Relaxed structures from a DFT study of Cd on Zn's site at the I1 stacking fault on (0001) in ZnO (P63mc)

They can include metastable forms and reference structures, such as a clean host or a free molecule. Learned potentials proposed many of the starting structures, and made any amorphous part.

A guest at one site (CdO108Zn107), relaxed in r2SCAN:
216
Lattice="9.7068 -5.6042 0 0 11.2085 0 -1.6178 0.934 23.4646" pbc="T T T"
Zn 8.085 -2.798 0.002
Zn 0.004 0.002 -0.002
Zn 3.235 -0.032 0.039
Zn 9.701 0 0.002
Zn 1.59 2.818 0.039
Zn 4.881 2.818 0.04
Zn 8.092 2.806 0.002
Zn 6.477 5.605 0.002
Zn 1.62 8.401 0.002
Zn 4.851 8.401 0.002
O 8.087 -2.802 1.977
O 3.235 -0.017 2.011
O 6.471 -0.001 1.976
O 1.603 2.81 2.011
O 4.867 2.81 2.012
O 8.09 2.802 1.977
O -0.002 5.605 1.977
O 3.235 5.604 1.975
O 6.472 5.605 1.977
O 1.617 8.404 1.977
O 4.853 8.404 1.977
O -0.001 11.208 1.976
Zn 6.471 -3.737 2.607
Zn 4.862 -0.94 2.618
Zn 8.089 -0.935 2.606
Zn -0.01 1.863 2.618
Zn 3.235 1.867 2.594
Zn 6.48 1.863 2.618
Zn 1.617 4.68 2.618
Zn 4.853 4.68 2.618
Zn 8.088 4.669 2.607
Zn 0 7.472 2.607
Zn 3.235 7.472 2.606
Zn 1.609 10.268 2.618
O 6.471 -3.737 4.582
O 4.857 -0.937 4.592
O 8.089 -0.935 4.582
O -0.004 1.866 4.592
O 3.235 1.868 4.579
O 6.475 1.866 4.592
O 1.617 4.674 4.591
O 4.853 4.674 4.592
O 8.088 4.67 4.582
O 0 7.472 4.583
O 3.235 7.472 4.582
O 1.613 10.271 4.592
Zn 8.087 -2.801 5.214
Zn 3.235 0.001 5.206
Zn 6.473 -0.002 5.217
Zn 1.619 2.801 5.207
Zn 4.851 2.801 5.206
Zn 8.091 2.803 5.214
Zn -0.003 5.605 5.214
Zn 3.235 5.606 5.217
Zn 6.473 5.605 5.214
Zn 1.617 8.403 5.214
Zn 4.853 8.403 5.214
Zn -0.003 11.207 5.217
O 8.088 -2.802 7.189
O -0.001 0 7.191
O 3.235 0 7.184
O 6.472 -0.001 7.192
O 1.617 2.802 7.185
O 4.852 2.801 7.184
O 8.09 2.802 7.189
O -0.001 5.604 7.189
O 3.234 5.604 7.191
O 6.472 5.604 7.189
O 1.617 8.405 7.189
O 4.853 8.405 7.189
Zn 6.471 -3.736 7.816
Zn 1.619 -0.934 7.812
Zn 4.851 -0.934 7.812
Zn 8.089 -0.935 7.817
Zn 0.001 1.869 7.815
Zn 3.235 1.868 7.812
Zn 6.469 1.869 7.812
Zn 1.617 4.668 7.815
Zn 4.853 4.668 7.812
Zn 8.089 4.67 7.817
Zn -0.001 7.471 7.816
Zn 3.235 7.471 7.816
O 6.472 -3.735 9.791
O 1.618 -0.934 9.788
O 4.851 -0.934 9.788
O 8.089 -0.935 9.791
O 0.001 1.868 9.791
O 3.235 1.868 9.789
O 6.469 1.869 9.788
O 1.617 4.669 9.791
O 4.853 4.67 9.788
O 8.09 4.67 9.791
O -0.001 7.47 9.791
O 3.236 7.47 9.791
Zn 4.853 -2.802 10.416
Zn 8.09 -2.802 10.42
Zn 0.002 0 10.419
Zn 3.234 0.001 10.418
Zn 6.47 0 10.412
Zn 1.618 2.802 10.422
Zn 4.852 2.803 10.418
Zn 8.088 2.801 10.416
Zn 0 5.602 10.42
Zn 3.236 5.602 10.419
Zn 6.471 5.604 10.414
Zn 1.617 8.406 10.414
O 4.853 -2.802 12.396
O 8.091 -2.801 12.402
O 0.002 0 12.401
O 3.233 0 12.4
O 6.471 0 12.393
O 1.618 2.802 12.404
O 4.851 2.804 12.4
O 8.088 2.802 12.396
O -0.001 5.601 12.402
O 3.236 5.602 12.4
O 6.471 5.604 12.394
O 1.617 8.406 12.394
Zn 6.47 -1.866 13.023
Zn 1.618 0.935 13.034
Zn 4.854 0.933 13.02
Zn 8.086 0.934 13.023
Zn 0.001 3.735 13.035
Zn 3.234 3.735 13.034
Zn 6.472 3.737 13.023
Zn 1.618 6.54 13.02
Zn 4.855 6.539 13.023
Zn 8.088 6.537 13.021
Zn 0 9.338 13.023
Zn 3.234 9.339 13.023
O 6.468 -1.865 14.998
O 1.618 0.937 15.013
O 4.857 0.932 14.994
O 8.084 0.935 14.998
O 0.002 3.734 15.014
O 3.233 3.735 15.013
O 6.474 3.739 14.997
O 1.618 6.542 14.995
O 4.857 6.539 14.998
O 8.085 6.536 14.995
O 0.001 9.336 14.998
O 3.234 9.336 14.998
Zn 4.853 -2.802 15.628
Zn 8.081 -2.806 15.62
Zn 3.242 -0.005 15.619
Zn 6.471 0 15.634
Zn 4.861 2.798 15.619
Zn 8.089 2.802 15.628
Zn -0.001 5.613 15.619
Zn 3.236 5.613 15.619
Zn 6.471 5.604 15.634
Zn 1.617 8.407 15.634
Zn -0.007 11.204 15.619
Zn 1.618 2.802 15.651
O 4.853 -2.802 17.602
O 8.072 -2.812 17.593
O 3.252 -0.01 17.593
O 6.472 -0.001 17.61
O 1.618 2.802 17.643
O 4.871 2.793 17.593
O 8.089 2.802 17.602
O -0.001 5.624 17.593
O 3.236 5.624 17.593
O 6.47 5.603 17.61
O 1.618 8.408 17.61
O -0.017 11.198 17.593
Zn 6.466 -1.868 18.238
Zn 1.618 0.9 18.198
Zn 4.854 0.933 18.241
Zn 8.086 0.938 18.238
Zn 6.476 3.736 18.238
Zn -0.029 3.753 18.198
Zn 3.265 3.753 18.198
Zn 1.618 6.539 18.241
Zn 4.856 6.543 18.238
Zn 8.088 6.538 18.241
Zn -0.003 9.336 18.238
Zn 3.238 9.336 18.238
O 8.098 -4.665 20.222
O 6.439 -1.854 20.214
O 1.618 0.754 20.156
O 4.844 0.939 20.222
O 8.061 0.955 20.214
O 6.503 3.75 20.214
O -0.156 3.826 20.156
O 3.392 3.826 20.156
O 1.618 6.527 20.222
O 4.881 6.559 20.214
O -0.004 9.306 20.214
O 3.239 9.305 20.214
Zn 6.465 0.004 20.85
Cd 1.618 2.802 20.843
Zn 6.477 5.607 20.85
Zn 1.618 8.399 20.85
Zn 4.853 -2.802 20.862
Zn 8.038 -2.799 20.852
Zn 3.257 -0.046 20.853
Zn 4.904 2.806 20.853
Zn 8.089 2.802 20.863
Zn -0.029 5.646 20.852
Zn 3.264 5.646 20.853
Zn -0.022 11.163 20.853
O 4.853 -2.803 22.839
O 8.085 -2.8 22.832
O 3.235 -0.005 22.832
O 6.468 0.001 22.83
O 4.857 2.804 22.833
O 8.089 2.802 22.839
O -0.005 5.606 22.832
O 3.239 5.606 22.832
O 6.474 5.606 22.83
O 1.617 8.402 22.83
O 0 11.204 22.832
O 1.618 2.802 23.019
Zn 4.849 0.936 23.462
Zn 1.617 6.534 23.462

A guest at one site (CdO108Zn107), relaxed in r2SCAN:
216
Lattice="9.7068 -5.6042 0 0 11.2085 0 -1.6178 0.934 23.4646" pbc="T T T"
Zn 6.471 -0.001 0.004
Zn 3.235 5.604 0.004
O 4.857 -2.805 1.972
O 8.09 -2.799 1.973
O 3.239 -0.003 1.974
O 6.471 -0.001 1.981
O 1.617 2.806 1.973
O 4.85 2.8 1.972
O 8.085 2.8 1.973
O 0 5.607 1.972
O 3.236 5.604 1.981
O 6.468 5.601 1.973
O 1.622 8.404 1.974
O 0 -0.001 2.159
Zn 6.475 -3.739 2.603
Zn 1.645 -0.95 2.645
Zn 4.857 -0.939 2.607
Zn 8.091 -0.93 2.607
Zn 0 1.899 2.645
Zn 3.232 1.865 2.603
Zn 6.466 1.867 2.607
Zn 1.616 4.675 2.607
Zn 4.85 4.665 2.607
Zn 8.061 4.653 2.645
Zn 0 7.476 2.603
Zn 3.241 7.471 2.607
O 6.471 -3.736 4.581
O 1.632 -0.942 4.617
O 4.855 -0.935 4.583
O 8.089 -0.933 4.583
O 0 1.884 4.617
O 3.236 1.868 4.581
O 6.47 1.866 4.583
O 1.618 4.671 4.583
O 4.852 4.669 4.583
O 8.075 4.662 4.617
O 0 7.471 4.581
O 3.237 7.471 4.583
Zn 4.853 -2.802 5.212
Zn 8.081 -2.797 5.224
Zn 0 0 5.2
Zn 3.245 0.004 5.224
Zn 6.471 0 5.212
Zn 1.627 2.807 5.224
Zn 4.854 2.802 5.212
Zn 8.089 2.792 5.224
Zn 0 5.603 5.212
Zn 3.236 5.604 5.212
Zn 6.462 5.608 5.224
Zn 1.619 8.396 5.224
O 4.853 -2.802 7.188
O 8.085 -2.8 7.197
O 0 0 7.185
O 3.239 0.002 7.198
O 6.471 0 7.188
O 1.621 2.804 7.197
O 4.854 2.802 7.188
O 8.089 2.797 7.197
O 0 5.603 7.188
O 3.236 5.604 7.188
O 6.467 5.606 7.197
O 1.618 8.402 7.198
Zn 6.469 -3.735 7.824
Zn 1.616 -0.933 7.812
Zn 4.856 -0.936 7.82
Zn 8.089 -0.932 7.82
Zn 0 1.866 7.812
Zn 3.238 1.869 7.823
Zn 6.469 1.866 7.82
Zn 1.618 4.673 7.82
Zn 4.851 4.669 7.82
Zn 8.09 4.671 7.812
Zn 0 7.469 7.823
Zn 3.238 7.471 7.82
O 6.471 -3.736 9.798
O 1.617 -0.934 9.79
O 4.854 -0.935 9.795
O 8.089 -0.934 9.795
O 0 1.868 9.79
O 3.236 1.869 9.797
O 6.47 1.867 9.795
O 1.618 4.671 9.795
O 4.853 4.67 9.795
O 8.089 4.67 9.79
O -0.001 7.471 9.797
O 3.237 7.473 9.795
Zn 4.854 -2.802 10.426
Zn 8.09 -2.803 10.422
Zn -0.001 0 10.419
Zn 3.234 -0.001 10.419
Zn 6.471 -0.001 10.423
Zn 1.616 2.802 10.421
Zn 4.854 2.802 10.424
Zn 8.088 2.804 10.421
Zn 0 5.603 10.424
Zn 3.236 5.605 10.423
Zn 6.472 5.603 10.422
Zn 1.618 8.408 10.419
O 4.854 -2.803 12.406
O 8.089 -2.803 12.403
O -0.002 0.001 12.401
O 3.234 0.001 12.4
O 6.47 -0.001 12.403
O 1.616 2.802 12.402
O 4.854 2.803 12.404
O 8.088 2.804 12.402
O 0 5.603 12.404
O 3.236 5.605 12.403
O 6.472 5.605 12.403
O 1.616 8.407 12.4
Zn 8.089 -4.67 13.033
Zn 3.234 -1.868 13.026
Zn 6.473 -1.869 13.032
Zn 1.616 0.933 13.03
Zn 4.852 0.934 13.027
Zn 8.088 0.935 13.026
Zn -0.002 3.735 13.032
Zn 3.235 3.736 13.026
Zn 6.471 3.738 13.032
Zn 1.618 6.539 13.027
Zn 4.855 6.537 13.032
Zn 0 9.342 13.03
O 8.088 -4.67 15.01
O 3.235 -1.868 15
O 6.473 -1.869 15.008
O 1.615 0.932 15.007
O 4.853 0.934 15.003
O 8.088 0.934 15
O -0.003 3.735 15.008
O 3.235 3.736 15
O 6.47 3.739 15.008
O 1.617 6.539 15.003
O 4.855 6.536 15.008
O 0 9.343 15.007
Zn 4.851 -2.801 15.627
Zn 8.088 -2.804 15.641
Zn -0.002 0.001 15.64
Zn 3.236 -0.001 15.629
Zn 6.471 0.002 15.629
Zn 1.618 2.802 15.627
Zn 4.851 2.802 15.629
Zn 8.089 2.801 15.627
Zn -0.001 5.606 15.629
Zn 3.234 5.603 15.629
Zn 6.472 5.605 15.641
Zn 1.619 8.406 15.629
O 4.849 -2.8 17.601
O 8.089 -2.805 17.62
O -0.003 0.001 17.62
O 3.238 -0.003 17.604
O 6.472 0.004 17.604
O 1.621 2.804 17.601
O 4.849 2.801 17.604
O 8.089 2.798 17.601
O -0.002 5.608 17.604
O 3.232 5.601 17.604
O 6.473 5.606 17.62
O 1.621 8.405 17.604
Zn 3.235 -1.868 18.24
Zn 6.464 -1.863 18.225
Zn 1.625 0.938 18.226
Zn 4.853 0.934 18.234
Zn 8.089 0.934 18.24
Zn 0.007 3.741 18.225
Zn 3.235 3.736 18.24
Zn 6.47 3.727 18.225
Zn 1.617 6.538 18.234
Zn 4.845 6.542 18.225
Zn 0 9.332 18.226
Zn 8.089 -4.67 18.258
O 8.088 -4.671 20.25
O 3.234 -1.868 20.216
O 6.454 -1.858 20.199
O 1.634 0.943 20.199
O 4.853 0.934 20.208
O 8.088 0.932 20.216
O 0.016 3.746 20.199
O 3.236 3.736 20.216
O 6.47 3.716 20.199
O 1.617 6.538 20.208
O 4.835 6.547 20.199
O 0 9.321 20.199
Zn 4.852 -2.802 20.847
Zn 8.088 -2.768 20.804
Zn 0.029 -0.017 20.804
Zn 3.24 -0.001 20.844
Zn 6.468 0.004 20.844
Zn 1.618 2.802 20.847
Zn 4.85 2.797 20.844
Zn 8.088 2.801 20.847
Zn 0.002 5.608 20.844
Zn 3.23 5.604 20.844
Zn 6.441 5.587 20.803
Zn 1.62 8.402 20.844
O 4.863 -2.808 22.828
O 8.089 -2.622 22.762
O 0.156 -0.09 22.763
O 3.267 -0.015 22.82
O 6.467 0.034 22.82
O 1.608 2.796 22.828
O 4.825 2.781 22.82
O 8.089 2.812 22.828
O 6.314 5.513 22.762
O 0.004 5.638 22.82
O 3.203 5.589 22.82
O 1.646 8.385 22.82
Cd 8.088 6.538 23.447
Zn 3.242 -1.872 23.455
Zn 6.449 -1.823 23.459
Zn 1.668 0.93 23.459
Zn 3.229 3.732 23.455
Zn 6.442 3.694 23.459
Zn 0.022 3.781 23.459
Zn -1.618 6.545 23.456
Zn 4.802 6.534 23.459
Zn 0.028 9.298 23.459
